Relaxed surfaces of PuNi2Si2 (I4/mmm)

Miller indices refer to the conventional cell with roughly a = 3.9 Å, c = 9.6 Å. A slab's termination, or an adsorbate's site, needn't be the most stable one. Unless it was free, the lattice is the bulk crystal's, which may come from another functional.

A (001) slab (8 Ni, 4 Pu and 8 Si atoms), relaxed in RPBE with the first 12 atoms held:
20
Lattice="5.6241 0 0 0 5.6338 0 0 0 23.8082" pbc="T T F"
Si 2.812 0 6.519
Si 0 2.817 6.519
Ni 1.406 1.408 7.574
Ni 4.218 1.408 7.574
Ni 1.406 4.225 7.574
Ni 4.218 4.225 7.574
Si 0 0 8.808
Si 2.812 2.817 8.808
Pu 2.812 0 10.039
Pu 0 2.817 10.039
Si 0 0 11.27
Si 2.812 2.817 11.27
Ni 1.406 1.408 12.491
Ni 4.218 1.408 12.491
Ni 1.406 4.225 12.491
Ni 4.218 4.225 12.491
Si 2.812 0 13.75
Si 0 2.817 13.75
Pu 0 0 14.791
Pu 2.812 2.817 14.791

A (001) slab (8 Ni, 4 Pu and 8 Si atoms), relaxed in RPBE with the first 12 atoms held:
20
Lattice="5.6241 0 0 0 5.6338 0 0 0 23.8082" pbc="T T F"
Pu 0 0 6.519
Pu 2.812 2.817 6.519
Si 2.812 0 7.561
Si 0 2.817 7.561
Ni 1.406 1.408 8.82
Ni 4.218 1.408 8.82
Ni 1.406 4.225 8.82
Ni 4.218 4.225 8.82
Si 0 0 10.039
Si 2.812 2.817 10.039
Pu 2.812 0 11.27
Pu 0 2.817 11.27
Si 0 0 12.536
Si 2.812 2.817 12.536
Ni 1.406 1.408 13.755
Ni 4.218 1.408 13.755
Ni 1.406 4.225 13.755
Ni 4.218 4.225 13.755
Si 2.812 0 14.81
Si 0 2.817 14.81

A (001) slab with H added as an adsorbate (1 H, 8 Ni, 4 Pu and 8 Si atoms, net moment 0.4 μB), relaxed in RPBE with the first 12 atoms held:
21
Lattice="5.6241 0 0 0 5.6338 0 0 0 23.8082" pbc="T T F"
Pu 0 0 6.519
Pu 2.812 2.817 6.519
Si 2.812 0 7.561
Si 0 2.817 7.561
Ni 1.406 1.408 8.82
Ni 4.218 1.408 8.82
Ni 1.406 4.225 8.82
Ni 4.218 4.225 8.82
Si 0 0 10.039
Si 2.812 2.817 10.039
Pu 2.812 0 11.27
Pu 0 2.817 11.27
Si 0 0 12.527
Si 2.812 2.817 12.53
Ni 1.449 1.365 13.761
Ni 4.175 1.365 13.761
Ni 1.449 4.269 13.761
Ni 4.175 4.269 13.761
Si 0 2.817 14.707
Si 2.812 0 15.054
H 2.812 0 16.562

A (001) slab with H added as an adsorbate (1 H, 8 Ni, 4 Pu and 8 Si atoms), relaxed in RPBE with the first 12 atoms held:
21
Lattice="5.6241 0 0 0 5.6338 0 0 0 23.8082" pbc="T T F"
Si 2.812 0 6.519
Si 0 2.817 6.519
Ni 1.406 1.408 7.574
Ni 4.218 1.408 7.574
Ni 1.406 4.225 7.574
Ni 4.218 4.225 7.574
Si 0 0 8.808
Si 2.812 2.817 8.808
Pu 2.812 0 10.039
Pu 0 2.817 10.039
Si 0 0 11.27
Si 2.812 2.817 11.27
Ni 1.406 1.409 12.511
Ni 4.218 1.408 12.498
Ni 1.406 4.225 12.498
Ni 4.218 4.225 12.472
Si 5.582 2.858 13.745
Si 2.854 5.593 13.745
Pu 0.103 0.101 14.848
Pu 2.709 2.716 14.848
H 1.406 1.409 16.167
